Relaxed structures: P42/mnm RuO2(100) on Fm-3m CeO2(110)

3 cells of RuO2(100) on 2 of CeO2(110), with [01-1] along [001]; the film is strained by +0.7% and −0.9% in the plane and +0.4% along its normal. The learned potential PET-MAD placed the film on the substrate, for up to three pairs of terminations. DFT then relaxed up to 6 Å on each side of the interface, with the rest of the substrate held and the rest of the film rigid, and the same atoms of each slab alone.

The strained slab of P42/mnm RuO2(100) alone (36 O and 18 Ru atoms), relaxed in r2SCAN+rVV10:
54
Lattice="0 5.4222 0 -7.6681 0 0 0 0 26.88" pbc="T T F"
O -3.12 0.825 6.899
O -5.676 2.632 6.899
O -0.565 4.44 6.9
Ru -1.52 0.378 7.83
Ru -4.076 2.185 7.831
Ru -6.632 3.993 7.831
O -7.348 0.269 8.671
O -2.236 2.076 8.671
O -4.792 3.884 8.671
O -4.81 1.149 9.22
O -7.366 2.956 9.22
O -2.254 4.763 9.22
Ru -6.586 1.346 10.074
Ru -1.474 3.154 10.074
Ru -4.03 4.961 10.074
O -0.699 1.538 10.937
O -3.255 3.345 10.937
O -5.811 5.152 10.937
O -3.257 0.628 11.463
O -5.814 2.436 11.463
O -0.701 4.243 11.463
Ru -1.484 0.427 12.326
Ru -4.04 2.234 12.326
Ru -6.596 4.042 12.326
O -7.376 0.23 13.187
O -2.264 2.038 13.187
O -4.82 3.845 13.187
O -4.822 1.134 13.688
O -7.378 2.942 13.688
O -2.266 4.749 13.688
Ru -6.59 1.333 14.56
Ru -1.478 3.14 14.56
Ru -4.034 4.948 14.56
O -0.696 1.536 15.418
O -3.252 3.343 15.418
O -5.808 5.151 15.418
O -3.253 0.634 15.945
O -5.809 2.442 15.945
O -0.697 4.249 15.945
Ru -1.475 0.438 16.809
Ru -4.031 2.245 16.809
Ru -6.588 4.052 16.809
O -7.367 0.239 17.671
O -2.256 2.046 17.671
O -4.811 3.854 17.671
O -4.795 1.161 18.216
O -7.351 2.969 18.216
O -2.239 4.776 18.216
Ru -6.634 1.275 19.059
Ru -1.522 3.083 19.059
Ru -4.078 4.89 19.059
O -0.58 1.707 19.973
O -3.136 3.514 19.973
O -5.692 5.322 19.973
